Relaxed structures from a DFT study of an adlayer of Al(CH3) on Co(0001)

They can include metastable forms and reference structures, such as a clean host or a free molecule. Learned potentials proposed many of the starting structures, and made any amorphous part.

A slab (Al7C7Co64H21, net moment 96.9 μB), relaxed in rev-vdW-DF2 with the first 32 atoms held:
99
Lattice="9.913 0 0 -4.9565 8.5849 0 0 0 25" pbc="T T F"
Co 0 1.431 6
Co 2.478 1.431 6
Co 4.957 1.431 6
Co 7.435 1.431 6
Co -1.239 3.577 6
Co 1.239 3.577 6
Co 3.717 3.577 6
Co 6.196 3.577 6
Co -2.478 5.723 6
Co 0 5.723 6
Co 2.478 5.723 6
Co 4.957 5.723 6
Co -3.717 7.87 6
Co -1.239 7.87 6
Co 1.239 7.87 6
Co 3.717 7.87 6
Co 1.239 0.715 8.001
Co 3.717 0.715 8.001
Co 6.196 0.715 8.001
Co 8.674 0.715 8.001
Co 0 2.862 8.001
Co 2.478 2.862 8.001
Co 4.957 2.862 8.001
Co 7.435 2.862 8.001
Co -1.239 5.008 8.001
Co 1.239 5.008 8.001
Co 3.717 5.008 8.001
Co 6.196 5.008 8.001
Co -2.478 7.154 8.001
Co 0 7.154 8.001
Co 2.478 7.154 8.001
Co 4.957 7.154 8.001
Co -0.014 1.403 9.976
Co 2.474 1.427 10.017
Co 4.962 1.44 10.02
Co 7.431 1.442 10.043
Co -1.256 3.591 10.035
Co 1.259 3.598 9.978
Co 6.203 3.566 10.024
Co -0.001 5.713 10.037
Co 2.463 5.731 10.027
Co 4.956 5.729 9.994
Co -3.713 7.866 10.023
Co -1.255 7.879 10.005
Co 1.24 7.865 10.01
Co 3.724 3.581 10.055
Co -2.471 5.725 10.071
Co 3.707 7.867 10.082
Co 0.069 2.822 11.839
Co -0.066 7.185 11.925
Co 1.191 0.727 11.961
Co 6.193 0.661 11.966
Co 3.75 0.756 11.972
Co 8.677 0.78 12.04
Co 2.439 2.826 11.991
Co 4.954 2.867 12.049
Co 1.244 4.939 12.007
Co 6.12 4.978 11.958
Co 3.711 5.092 11.967
Co 5.012 7.134 11.997
Co 7.453 2.877 12.065
Co -1.189 5 12.119
Co 2.429 7.139 12.058
Co -2.478 7.179 12.051
Al 2.472 0.132 13.899
Al 6.191 2.056 13.928
Al -0.859 3.265 13.895
Al 3.642 3.706 13.89
Al -2.648 5.716 13.92
Al 0.992 6.437 13.896
Al 3.743 7.797 13.909
C -0.364 2.98 15.786
C 3.411 4.006 15.828
C 0.635 6.518 15.84
C 2.565 0.417 15.85
C 6.164 1.724 15.881
H 0.688 3.267 15.931
C -2.972 5.477 15.86
C 3.978 7.818 15.87
H -0.458 1.915 16.042
H 2.587 4.71 16.015
H -0.188 7.227 16.024
H 5.925 0.667 16.071
H 3.571 0.763 16.132
H 6.716 4.426 16.095
H 4.968 8.206 16.148
H 1.844 1.189 16.159
H 0.324 5.54 16.232
H 6.088 6.088 16.188
H 7.138 1.936 16.345
H 4.325 4.436 16.265
H 3.884 6.8 16.277
H 5.409 2.335 16.395
H 3.184 3.075 16.366
H 1.504 6.855 16.42
H -2.604 8.088 16.421
H 3.219 8.446 16.358
H -0.978 3.555 16.494
H -2.094 5.771 16.454

A slab (Al8C8Co64H24, net moment 95.5 μB), relaxed in rev-vdW-DF2 with the first 32 atoms held:
104
Lattice="9.913 0 0 -4.9565 8.5849 0 0 0 25" pbc="T T F"
Co 0 1.431 6
Co 2.478 1.431 6
Co 4.957 1.431 6
Co 7.435 1.431 6
Co -1.239 3.577 6
Co 1.239 3.577 6
Co 3.717 3.577 6
Co 6.196 3.577 6
Co -2.478 5.723 6
Co 0 5.723 6
Co 2.478 5.723 6
Co 4.957 5.723 6
Co -3.717 7.87 6
Co -1.239 7.87 6
Co 1.239 7.87 6
Co 3.717 7.87 6
Co 1.239 0.715 8.001
Co 3.717 0.715 8.001
Co 6.196 0.715 8.001
Co 8.674 0.715 8.001
Co 0 2.862 8.001
Co 2.478 2.862 8.001
Co 4.957 2.862 8.001
Co 7.435 2.862 8.001
Co -1.239 5.008 8.001
Co 1.239 5.008 8.001
Co 3.717 5.008 8.001
Co 6.196 5.008 8.001
Co -2.478 7.154 8.001
Co 0 7.154 8.001
Co 2.478 7.154 8.001
Co 4.957 7.154 8.001
Co 0.003 1.445 10.018
Co 2.463 1.437 10
Co 4.952 1.42 9.998
Co 7.434 1.428 10.037
Co -1.243 3.581 10.018
Co 1.232 3.576 10.029
Co 3.72 3.573 10.03
Co 6.205 3.593 10.019
Co -2.487 5.719 10.036
Co 2.476 5.728 10.018
Co 4.962 5.722 10.014
Co -1.246 7.871 10.013
Co 1.234 7.872 9.999
Co 3.711 7.859 10.008
Co 0.004 5.724 10.053
Co -3.719 7.869 10.057
Co 3.669 0.746 11.928
Co 5.032 2.81 11.948
Co 1.244 0.728 12.024
Co 6.186 0.703 12.005
Co 8.747 0.67 11.957
Co 7.445 2.848 12.011
Co -0.033 2.883 11.986
Co 2.493 2.863 12.004
Co -1.235 5.006 12.013
Co 1.302 4.979 12.017
Co 3.725 5.006 11.978
Co 6.167 5.018 12.012
Co -2.421 7.125 12.012
Co 4.931 7.133 12.009
Co -0.003 7.185 11.999
Co 2.434 7.182 11.957
Al 4.817 0.11 13.89
Al 7.513 1.324 13.882
Al 1.231 2.22 13.912
Al 3.865 3.553 13.863
Al 7.453 4.259 13.924
Al 0.037 5.775 13.9
Al 3.574 6.425 13.893
Al -3.746 7.832 13.9
C 4.383 0.379 15.805
C 7.86 0.998 15.805
C 4.373 3.488 15.77
C 3.238 6.328 15.841
H 8.794 0.436 15.907
H 3.535 1.068 15.889
C 1.093 2.417 15.879
H 5.1 2.687 15.915
C -2.427 4.225 15.907
C 0.137 5.883 15.876
C -3.672 7.623 15.868
H 4.848 4.429 16.058
H 2.681 5.416 16.078
H 6.069 6.573 16.129
H 0.047 2.389 16.206
H 1.522 3.376 16.194
H -1.425 3.93 16.24
H 0.807 6.683 16.197
H 2.646 7.181 16.18
H 7.065 0.399 16.263
H 6.767 3.518 16.323
H 0.483 4.948 16.329
H -2.639 5.207 16.343
H -0.857 6.095 16.279
H -2.701 7.918 16.277
H -0.846 8.024 16.286
H 5.209 0.806 16.384
H 1.628 1.623 16.416
H 7.952 1.915 16.392
H 4.158 6.321 16.432
H -4.44 8.218 16.378
H 3.535 3.307 16.453

A slab (Al8C8Co64H24, net moment 95.5 μB), relaxed in rev-vdW-DF2 with the first 32 atoms held:
104
Lattice="9.913 0 0 -4.9565 8.5849 0 0 0 25" pbc="T T F"
Co 0 1.431 6
Co 2.478 1.431 6
Co 4.957 1.431 6
Co 7.435 1.431 6
Co -1.239 3.577 6
Co 1.239 3.577 6
Co 3.717 3.577 6
Co 6.196 3.577 6
Co -2.478 5.723 6
Co 0 5.723 6
Co 2.478 5.723 6
Co 4.957 5.723 6
Co -3.717 7.87 6
Co -1.239 7.87 6
Co 1.239 7.87 6
Co 3.717 7.87 6
Co 1.239 0.715 8.001
Co 3.717 0.715 8.001
Co 6.196 0.715 8.001
Co 8.674 0.715 8.001
Co 0 2.862 8.001
Co 2.478 2.862 8.001
Co 4.957 2.862 8.001
Co 7.435 2.862 8.001
Co -1.239 5.008 8.001
Co 1.239 5.008 8.001
Co 3.717 5.008 8.001
Co 6.196 5.008 8.001
Co -2.478 7.154 8.001
Co 0 7.154 8.001
Co 2.478 7.154 8.001
Co 4.957 7.154 8.001
Co 0.009 1.449 10.017
Co 2.469 1.437 10.013
Co 4.949 1.429 10.02
Co 7.436 1.428 10.026
Co -1.236 3.578 10.015
Co 1.231 3.578 10.042
Co 3.722 3.576 10.046
Co 6.196 3.585 10.021
Co -2.486 5.718 10.021
Co 2.469 5.721 10.013
Co 4.954 5.724 10.001
Co -3.719 7.869 10.047
Co -1.243 7.879 10.021
Co 1.221 7.877 9.992
Co 3.713 7.859 9.992
Co -0.002 5.724 10.063
Co 8.751 0.662 11.937
Co 2.426 7.189 11.912
Co 1.247 0.713 12.021
Co 3.676 0.743 11.966
Co 6.207 0.714 11.999
Co 5.022 2.826 12.006
Co -0.03 2.874 12.008
Co 2.49 2.868 12.012
Co 7.445 2.851 11.984
Co -1.263 4.988 12.011
Co 1.289 4.987 12.037
Co 3.713 5.031 11.985
Co 6.151 5.031 11.974
Co -2.415 7.115 11.99
Co 4.934 7.138 12.002
Co 0.001 7.18 12.02
Al 4.912 0.115 13.902
Al 7.584 1.369 13.862
Al 1.268 2.154 13.922
Al 3.798 3.627 13.896
Al 7.316 4.255 13.902
Al -0.068 5.742 13.913
Al 3.534 6.517 13.872
Al -3.706 7.785 13.893
C 8.093 1.191 15.763
C 3.004 6.703 15.765
H 2.248 7.489 15.85
C 4.728 0.381 15.856
H 8.851 0.408 15.86
C 1.288 2.242 15.903
C 3.993 3.785 15.863
C 7.104 4.112 15.867
C -0.111 5.666 15.894
C -3.546 7.525 15.851
H 3.675 0.52 16.134
H 8.526 2.129 16.113
H 6.45 3.273 16.123
H 4.644 4.625 16.122
H 2.561 5.768 16.111
H -2.497 7.397 16.147
H 5.277 1.278 16.162
H 1.202 3.279 16.247
H -0.029 4.632 16.245
H 5.821 6.626 16.154
H 2.237 1.849 16.289
H 4.406 2.88 16.317
H 3.023 3.962 16.333
H 6.684 5.021 16.309
H -1.065 6.061 16.265
H 7.261 0.939 16.431
H 0.477 1.673 16.36
H -1.846 3.938 16.35
H 0.694 6.238 16.357
H 3.828 6.952 16.445
H 0.162 8.127 16.442
H -3.953 8.364 16.426

A slab (Al8C8Co64H24, net moment 95.8 μB), relaxed in rev-vdW-DF2 with the first 32 atoms held:
104
Lattice="9.913 0 0 -4.9565 8.5849 0 0 0 25" pbc="T T F"
Co 0 1.431 6
Co 2.478 1.431 6
Co 4.957 1.431 6
Co 7.435 1.431 6
Co -1.239 3.577 6
Co 1.239 3.577 6
Co 3.717 3.577 6
Co 6.196 3.577 6
Co -2.478 5.723 6
Co 0 5.723 6
Co 2.478 5.723 6
Co 4.957 5.723 6
Co -3.717 7.87 6
Co -1.239 7.87 6
Co 1.239 7.87 6
Co 3.717 7.87 6
Co 1.239 0.715 8.001
Co 3.717 0.715 8.001
Co 6.196 0.715 8.001
Co 8.674 0.715 8.001
Co 0 2.862 8.001
Co 2.478 2.862 8.001
Co 4.957 2.862 8.001
Co 7.435 2.862 8.001
Co -1.239 5.008 8.001
Co 1.239 5.008 8.001
Co 3.717 5.008 8.001
Co 6.196 5.008 8.001
Co -2.478 7.154 8.001
Co 0 7.154 8.001
Co 2.478 7.154 8.001
Co 4.957 7.154 8.001
Co -0.004 1.425 10.013
Co 2.466 1.433 9.994
Co 4.978 1.431 10.016
Co 7.432 1.425 10.042
Co -1.235 3.583 10.046
Co 1.241 3.575 10.002
Co 3.718 3.577 10.047
Co 6.2 3.567 10.014
Co -2.483 5.719 10.021
Co 0.01 5.721 10.02
Co 2.47 5.721 10.021
Co 4.965 5.716 10.02
Co -3.717 7.85 9.993
Co -1.239 7.873 10.027
Co 1.244 7.872 10.016
Co 3.719 7.869 10.063
Co 1.243 0.649 11.917
Co 3.714 0.814 11.939
Co 6.192 0.681 12.011
Co 8.684 0.773 12.035
Co 0.023 2.846 11.985
Co 2.458 2.851 12.004
Co 4.963 2.87 12.018
Co 7.451 2.87 12.012
Co 1.237 4.955 11.976
Co 6.2 4.955 11.972
Co -1.232 5.087 12.005
Co 3.718 5.087 11.99
Co 2.455 7.144 12.012
Co 4.984 7.142 12.018
Co -2.469 7.166 12.001
Co 0.001 7.169 11.984
Al 1.226 1.955 13.874
Al 6.224 2.172 13.922
Al -1.15 3.625 13.895
Al 3.659 3.635 13.891
Al -3.633 6.348 13.903
Al 1.158 6.359 13.902
Al 3.706 7.808 13.911
Al -1.212 8.031 13.862
C 1.129 1.415 15.772
C 3.516 3.921 15.847
C -1.104 8.57 15.76
H 1.425 0.365 15.86
H 3.555 1.034 15.852
C 6.308 2.157 15.902
C -0.916 3.727 15.86
C -3.498 6.067 15.86
C 0.929 6.252 15.868
C 3.619 7.828 15.891
H 0.103 1.51 16.128
H 0.136 3.873 16.119
H 3.918 4.902 16.129
H 6.008 5.089 16.145
H -0.125 6.109 16.127
H -0.074 8.478 16.105
H 2.465 3.889 16.153
H -2.449 6.098 16.171
H 2.761 8.416 16.237
H 7.162 1.568 16.253
H -1.247 2.801 16.335
H 6.443 3.179 16.278
H -1.495 4.54 16.308
H 1.504 5.436 16.314
H 3.489 6.808 16.273
H 1.263 7.175 16.346
H 5.409 1.744 16.362
H 1.769 2.003 16.441
H 4.05 3.163 16.43
H 5.88 6.83 16.438
H -1.735 7.98 16.434
H 4.515 8.249 16.35

A slab (Al8C8Co64H24, net moment 96.1 μB), relaxed in rev-vdW-DF2 with the first 32 atoms held:
104
Lattice="9.913 0 0 -4.9565 8.5849 0 0 0 25" pbc="T T F"
Co 0 1.431 6
Co 2.478 1.431 6
Co 4.957 1.431 6
Co 7.435 1.431 6
Co -1.239 3.577 6
Co 1.239 3.577 6
Co 3.717 3.577 6
Co 6.196 3.577 6
Co -2.478 5.723 6
Co 0 5.723 6
Co 2.478 5.723 6
Co 4.957 5.723 6
Co -3.717 7.87 6
Co -1.239 7.87 6
Co 1.239 7.87 6
Co 3.717 7.87 6
Co 1.239 0.715 8.001
Co 3.717 0.715 8.001
Co 6.196 0.715 8.001
Co 8.674 0.715 8.001
Co 0 2.862 8.001
Co 2.478 2.862 8.001
Co 4.957 2.862 8.001
Co 7.435 2.862 8.001
Co -1.239 5.008 8.001
Co 1.239 5.008 8.001
Co 3.717 5.008 8.001
Co 6.196 5.008 8.001
Co -2.478 7.154 8.001
Co 0 7.154 8.001
Co 2.478 7.154 8.001
Co 4.957 7.154 8.001
Co -2.49 5.721 9.94
Co 0.014 5.72 9.94
Co 0.012 1.422 10.012
Co 7.425 1.423 10.014
Co -1.239 3.554 10.013
Co 1.245 3.564 10.016
Co 3.719 3.586 10.006
Co 6.19 3.563 10.018
Co -3.739 7.874 10.047
Co -1.24 7.913 9.995
Co 1.261 7.875 10.046
Co 2.482 1.433 10.081
Co 4.952 1.433 10.082
Co 2.474 5.734 10.059
Co 4.96 5.735 10.056
Co 3.717 7.849 10.103
Co 6.301 4.982 11.943
Co -1.238 5.051 11.872
Co -2.417 7.101 11.87
Co -0.061 7.1 11.866
Co 1.24 0.716 12.041
Co 6.194 0.717 12.042
Co 8.676 0.779 11.956
Co 0.004 2.851 12.011
Co 2.514 2.922 11.99
Co 4.926 2.923 11.994
Co 7.432 2.853 12.018
Co 1.133 4.977 11.952
Co 3.719 5.006 12.002
Co 3.717 0.702 12.099
Co 2.419 7.133 12.172
Co 5.016 7.132 12.176
Al 1.293 2.174 13.928
Al 6.141 2.17 13.933
Al -1.235 3.766 13.856
Al 2.32 5.303 13.925
Al 5.12 5.288 13.923
Al -3.203 7.872 13.907
Al 0.718 7.871 13.903
Al 3.711 8.083 13.966
C -1.244 4.033 15.811
C -2.787 7.649 15.819
C 0.287 7.631 15.81
C 8.661 0.084 15.862
H 8.698 1.18 15.91
C 1.528 2.16 15.895
C 5.889 2.155 15.897
C 2.231 5.245 15.904
C 5.207 5.243 15.902
H -0.284 6.707 15.945
H -2.227 6.722 15.972
H 2.604 2.127 16.129
H 4.81 2.13 16.119
H -2.115 4.618 16.117
H -0.355 4.583 16.133
H -2.174 8.479 16.178
H -0.319 8.462 16.177
H 1.062 1.277 16.342
H 2.744 4.367 16.301
H 4.69 4.369 16.303
H 1.204 5.236 16.273
H 6.232 5.234 16.278
H 2.715 6.134 16.324
H 4.723 6.135 16.314
H 6.345 1.271 16.351
H 1.101 3.041 16.378
H 6.316 3.034 16.383
H -1.267 3.088 16.37
H -3.68 7.603 16.447
H 1.174 7.565 16.445
H 2.801 8.349 16.391
H 4.561 8.287 16.426

A slab (Al9C9Co64H27, net moment 95.7 μB), relaxed in rev-vdW-DF2 with the first 32 atoms held:
109
Lattice="9.913 0 0 -4.9565 8.5849 0 0 0 25" pbc="T T F"
Co 0 1.431 6
Co 2.478 1.431 6
Co 4.957 1.431 6
Co 7.435 1.431 6
Co -1.239 3.577 6
Co 1.239 3.577 6
Co 3.717 3.577 6
Co 6.196 3.577 6
Co -2.478 5.723 6
Co 0 5.723 6
Co 2.478 5.723 6
Co 4.957 5.723 6
Co -3.717 7.87 6
Co -1.239 7.87 6
Co 1.239 7.87 6
Co 3.717 7.87 6
Co 1.239 0.715 8.001
Co 3.717 0.715 8.001
Co 6.196 0.715 8.001
Co 8.674 0.715 8.001
Co 0 2.862 8.001
Co 2.478 2.862 8.001
Co 4.957 2.862 8.001
Co 7.435 2.862 8.001
Co -1.239 5.008 8.001
Co 1.239 5.008 8.001
Co 3.717 5.008 8.001
Co 6.196 5.008 8.001
Co -2.478 7.154 8.001
Co 0 7.154 8.001
Co 2.478 7.154 8.001
Co 4.957 7.154 8.001
Co -0.03 1.431 9.906
Co 2.512 1.432 9.905
Co 4.971 1.429 10.043
Co 7.425 1.428 10.044
Co -1.264 3.585 10.027
Co 1.242 3.617 9.959
Co 3.745 3.588 10.027
Co -2.48 5.713 10.048
Co -3.714 7.848 9.965
Co -1.212 7.852 10.03
Co 3.698 7.853 10.037
Co 6.196 3.575 10.142
Co 0.01 5.735 10.094
Co 2.476 5.737 10.099
Co 4.964 5.715 10.051
Co 1.243 7.851 10.116
Co 1.242 0.798 11.748
Co 0.059 2.817 11.84
Co 2.429 2.815 11.84
Co 3.613 0.733 11.914
Co 8.784 0.739 11.921
Co 6.198 0.74 12.039
Co -1.239 4.974 12.037
Co 3.733 4.98 12.043
Co -2.507 7.194 11.971
Co 5.004 7.199 11.98
Co 4.886 2.805 12.134
Co 7.502 2.807 12.136
Co 1.244 4.916 12.072
Co 6.203 5.039 12.133
Co -0.051 7.171 12.151
Co 2.54 7.178 12.157
Al -3.686 8.366 13.783
Al 4.749 0.483 13.924
Al 7.642 0.49 13.934
Al -0.716 3.499 13.899
Al 3.172 3.529 13.9
Al 6.186 3.426 14.021
Al -1.736 6.245 13.96
Al 1.243 6.341 14.023
Al 4.218 6.267 13.97
C 1.229 0.453 15.619
H 1.733 1.42 15.622
C 2.894 3.383 15.849
C 4.548 0.536 15.892
C 7.824 0.538 15.909
H 0.193 0.609 15.92
C -0.446 3.398 15.851
C -2.042 6.27 15.921
C 4.487 6.259 15.941
C 6.183 3.416 16.008
C 1.23 6.25 16.012
H 0.114 2.505 16.135
H 1.832 3.377 16.093
H -3.112 6.267 16.13
H 3.497 0.545 16.179
H 8.356 1.429 16.241
H 0.107 4.269 16.203
H 5.05 5.374 16.238
H 5.02 1.427 16.307
H 3.333 2.472 16.257
H 5.037 7.135 16.29
H 3.413 8.254 16.277
H 6.845 0.54 16.39
H 6.698 2.529 16.38
H -1.398 3.383 16.384
H 5.171 3.405 16.416
H 3.35 4.227 16.371
H 6.698 4.289 16.413
H -1.597 5.402 16.413
H 1.739 5.359 16.382
H 0.214 6.245 16.409
H 1.742 7.121 16.428
H -1.619 7.166 16.377
H 0.06 8.251 16.355
H -3.258 8.392 16.365
H 3.535 6.236 16.475

A slab (Al9C9Co64H27, net moment 95.7 μB), relaxed in rev-vdW-DF2 with the first 32 atoms held:
109
Lattice="9.913 0 0 -4.9565 8.5849 0 0 0 25" pbc="T T F"
Co 0 1.431 6
Co 2.478 1.431 6
Co 4.957 1.431 6
Co 7.435 1.431 6
Co -1.239 3.577 6
Co 1.239 3.577 6
Co 3.717 3.577 6
Co 6.196 3.577 6
Co -2.478 5.723 6
Co 0 5.723 6
Co 2.478 5.723 6
Co 4.957 5.723 6
Co -3.717 7.87 6
Co -1.239 7.87 6
Co 1.239 7.87 6
Co 3.717 7.87 6
Co 1.239 0.715 8.001
Co 3.717 0.715 8.001
Co 6.196 0.715 8.001
Co 8.674 0.715 8.001
Co 0 2.862 8.001
Co 2.478 2.862 8.001
Co 4.957 2.862 8.001
Co 7.435 2.862 8.001
Co -1.239 5.008 8.001
Co 1.239 5.008 8.001
Co 3.717 5.008 8.001
Co 6.196 5.008 8.001
Co -2.478 7.154 8.001
Co 0 7.154 8.001
Co 2.478 7.154 8.001
Co 4.957 7.154 8.001
Co 1.242 3.574 9.88
Co -0.005 1.397 9.977
Co 2.487 1.397 9.975
Co -1.268 3.586 9.978
Co 3.75 3.585 9.974
Co -0.023 5.743 9.976
Co 2.503 5.744 9.976
Co 4.971 1.422 10.064
Co 7.425 1.422 10.068
Co 6.196 3.58 10.069
Co -2.49 5.729 10.115
Co 4.97 5.73 10.111
Co -3.716 7.854 10.112
Co -1.241 7.865 10.068
Co 1.242 7.882 10.067
Co 3.724 7.866 10.071
Co 0.067 2.895 11.792
Co 2.421 2.896 11.789
Co 1.241 4.931 11.789
Co 1.245 0.816 12.004
Co 3.683 0.756 12.012
Co 8.718 0.763 12.017
Co 4.896 2.868 12.013
Co 7.496 2.873 12.014
Co -1.148 4.956 12.011
Co 3.631 4.953 12
Co 0.024 7.093 12.011
Co 2.461 7.093 12.016
Co 6.199 0.713 12.095
Co 6.193 4.964 12.17
Co -2.441 7.172 12.172
Co 4.926 7.172 12.165
Al -0.839 2.393 13.842
Al 3.308 2.36 13.839
Al 1.243 5.966 13.84
Al 6.19 2.944 13.961
Al -2.249 5.579 14.01
Al 4.698 5.587 14.005
Al -3.729 8.153 14.006
Al -0.701 8.17 13.96
Al 3.157 8.195 13.96
C 2.92 2.601 15.749
C -0.466 2.597 15.761
C 1.219 5.532 15.756
H 1.841 2.63 15.898
C 6.187 2.656 15.926
H 0.094 3.516 15.93
H 1.731 4.585 15.925
C -0.461 8.333 15.924
C 2.9 8.325 15.924
C -2.085 5.486 15.991
C 4.528 5.486 15.983
C -3.734 8.345 15.986
H 0.13 1.763 16.132
H 3.337 3.541 16.11
H 0.195 5.433 16.114
H 5.047 0.659 16.158
H 6.695 1.723 16.168
H 1.836 8.349 16.159
H 8.316 0.637 16.342
H 1.735 0.667 16.306
H 5.176 2.608 16.334
H -1.556 4.588 16.312
H 3.485 5.478 16.302
H 0.085 7.489 16.347
H 3.329 1.802 16.37
H -1.377 2.639 16.363
H 6.713 3.461 16.442
H 5.008 4.592 16.382
H -3.076 5.469 16.449
H 1.706 6.295 16.367
H -1.553 6.35 16.39
H 5.008 6.351 16.445
H -3.225 7.495 16.445
H 3.332 7.464 16.436
H -4.75 8.374 16.383
H -1.425 8.392 16.433

A slab (Al9C9Co64H27, net moment 95.7 μB), relaxed in rev-vdW-DF2 with the first 32 atoms held:
109
Lattice="9.913 0 0 -4.9565 8.5849 0 0 0 25" pbc="T T F"
Co 0 1.431 6
Co 2.478 1.431 6
Co 4.957 1.431 6
Co 7.435 1.431 6
Co -1.239 3.577 6
Co 1.239 3.577 6
Co 3.717 3.577 6
Co 6.196 3.577 6
Co -2.478 5.723 6
Co 0 5.723 6
Co 2.478 5.723 6
Co 4.957 5.723 6
Co -3.717 7.87 6
Co -1.239 7.87 6
Co 1.239 7.87 6
Co 3.717 7.87 6
Co 1.239 0.715 8.001
Co 3.717 0.715 8.001
Co 6.196 0.715 8.001
Co 8.674 0.715 8.001
Co 0 2.862 8.001
Co 2.478 2.862 8.001
Co 4.957 2.862 8.001
Co 7.435 2.862 8.001
Co -1.239 5.008 8.001
Co 1.239 5.008 8.001
Co 3.717 5.008 8.001
Co 6.196 5.008 8.001
Co -2.478 7.154 8.001
Co 0 7.154 8.001
Co 2.478 7.154 8.001
Co 4.957 7.154 8.001
Co -0.012 1.403 9.904
Co 1.259 3.604 9.907
Co 2.516 1.41 9.958
Co 7.411 1.417 10.031
Co -1.255 3.587 9.965
Co 3.74 3.595 10.027
Co 6.192 3.585 10.049
Co -2.486 5.723 10.05
Co 2.485 5.734 10.047
Co 0.001 5.75 10.037
Co -3.719 7.841 10.025
Co 3.713 7.858 10.043
Co 4.966 1.417 10.092
Co 4.956 5.724 10.141
Co -1.221 7.867 10.095
Co 1.227 7.876 10.118
Co 1.233 0.784 11.837
Co 0.075 2.82 11.75
Co 2.416 2.833 11.841
Co 8.752 0.797 11.912
Co 1.208 4.902 11.924
Co 4.933 2.878 12.034
Co 7.494 2.869 11.974
Co -1.219 4.951 11.979
Co 2.508 7.143 12.041
Co -2.501 7.159 12.038
Co 3.641 0.758 12.068
Co 3.643 4.976 12.136
Co 6.222 4.991 12.134
Co 4.953 7.242 12.131
Co 6.244 0.755 12.15
Co -0.004 7.094 12.158
Al -0.814 3.316 13.785
Al 3.394 3.174 13.898
Al 1.572 6.018 13.933
Al -3.497 8.361 13.896
Al 3.003 8.537 13.922
Al 4.883 0.054 14.021
Al 6.281 2.683 13.96
Al 4.813 5.82 14.023
Al -1.624 6.106 13.969
H 0.364 2.103 15.637
C -0.222 3.022 15.626
C 1.481 0.11 15.841
C 8.103 0.105 15.89
C 6.45 2.945 15.92
C 3.165 2.996 15.85
H 0.427 3.843 15.929
C -1.78 5.881 15.94
C 1.511 5.852 15.91
C 4.8 0.12 16.009
C 4.819 5.833 16.011
H 2.011 1.035 16.067
H 2.111 2.961 16.13
H 6.98 3.875 16.124
H 8.635 1.014 16.173
H 3.642 2.085 16.212
H -2.831 5.838 16.226
H 0.475 0.195 16.252
H 2.013 4.948 16.255
H -1.299 4.969 16.297
H 0.483 5.821 16.271
H 3.683 7.839 16.311
H 3.771 0.128 16.37
H 7.114 0.137 16.351
H 5.301 1.005 16.405
H 7.014 2.134 16.382
H -1.023 2.941 16.365
H 5.474 2.995 16.407
H 3.626 3.833 16.378
H 5.32 4.953 16.417
H 3.795 5.833 16.39
H 2.001 6.704 16.386
H 5.318 6.717 16.41
H 0.338 7.829 16.434
H -2.973 7.885 16.373
H -1.33 6.721 16.473

A slab (Al9C9Co64H27, net moment 95.7 μB), relaxed in rev-vdW-DF2 with the first 32 atoms held:
109
Lattice="9.913 0 0 -4.9565 8.5849 0 0 0 25" pbc="T T F"
Co 0 1.431 6
Co 2.478 1.431 6
Co 4.957 1.431 6
Co 7.435 1.431 6
Co -1.239 3.577 6
Co 1.239 3.577 6
Co 3.717 3.577 6
Co 6.196 3.577 6
Co -2.478 5.723 6
Co 0 5.723 6
Co 2.478 5.723 6
Co 4.957 5.723 6
Co -3.717 7.87 6
Co -1.239 7.87 6
Co 1.239 7.87 6
Co 3.717 7.87 6
Co 1.239 0.715 8.001
Co 3.717 0.715 8.001
Co 6.196 0.715 8.001
Co 8.674 0.715 8.001
Co 0 2.862 8.001
Co 2.478 2.862 8.001
Co 4.957 2.862 8.001
Co 7.435 2.862 8.001
Co -1.239 5.008 8.001
Co 1.239 5.008 8.001
Co 3.717 5.008 8.001
Co 6.196 5.008 8.001
Co -2.478 7.154 8.001
Co 0 7.154 8.001
Co 2.478 7.154 8.001
Co 4.957 7.154 8.001
Co -0.012 1.464 9.904
Co -3.714 7.836 9.905
Co 2.495 1.444 9.961
Co 7.41 1.443 10.02
Co -1.242 3.586 10.043
Co 1.246 3.609 10.039
Co 3.731 3.58 10.041
Co -2.474 5.709 10.039
Co 4.968 5.697 10.045
Co 3.689 7.842 9.969
Co -1.216 7.858 10.017
Co 4.961 1.438 10.052
Co 6.201 3.575 10.147
Co 0.018 5.734 10.107
Co 2.467 5.721 10.1
Co 1.233 7.855 10.1
Co 1.168 0.667 11.741
Co 8.747 0.701 11.822
Co 0.049 2.763 11.927
Co -2.55 7.234 11.892
Co 4.965 7.215 11.886
Co 3.649 0.719 11.965
Co 6.217 0.733 12.046
Co 2.474 2.816 11.971
Co -1.254 4.995 12.027
Co 3.75 5.009 12.043
Co 4.929 2.841 12.127
Co 7.539 2.804 12.131
Co -0.069 7.199 12.137
Co 2.555 7.197 12.084
Co 1.24 4.964 12.159
Co 6.227 5.068 12.162
Al 2.035 1.219 13.771
Al 7.772 0.817 13.892
Al -0.37 3.874 13.934
Al 4.802 6.117 13.934
Al -1.851 6.346 13.909
Al 4.843 0.606 13.958
Al 6.326 3.549 14.024
Al 2.793 4.003 13.967
Al 1.264 6.524 14.023
H 0.697 0.077 15.534
C 1.324 0.97 15.571
C 8.107 0.497 15.807
H 0.671 1.809 15.809
C 4.561 0.913 15.898
C -0.405 3.793 15.918
C 2.877 3.838 15.949
C 4.833 6.227 15.917
C -2.043 6.641 15.852
H 3.668 8.127 15.899
H 4.02 1.848 16.042
C 6.447 3.343 15.998
C 1.247 6.665 16.009
H -2.587 7.566 16.039
H 6.973 2.421 16.248
H 8.747 1.244 16.276
H -0.978 2.937 16.274
H 2.412 2.92 16.314
H 0.596 3.734 16.346
H 3.911 3.854 16.291
H -0.89 4.681 16.327
H 5.362 5.357 16.309
H -2.607 5.841 16.329
H 3.827 6.186 16.337
H -1.072 6.708 16.345
H 5.335 7.109 16.32
H 0.716 7.561 16.333
H 3.973 0.114 16.352
H 7.188 0.417 16.39
H 2.054 0.869 16.38
H 5.5 1 16.449
H 2.377 4.679 16.432
H 0.744 5.8 16.446
H 2.248 6.727 16.436
H 5.474 3.29 16.489
H 7.013 4.157 16.453
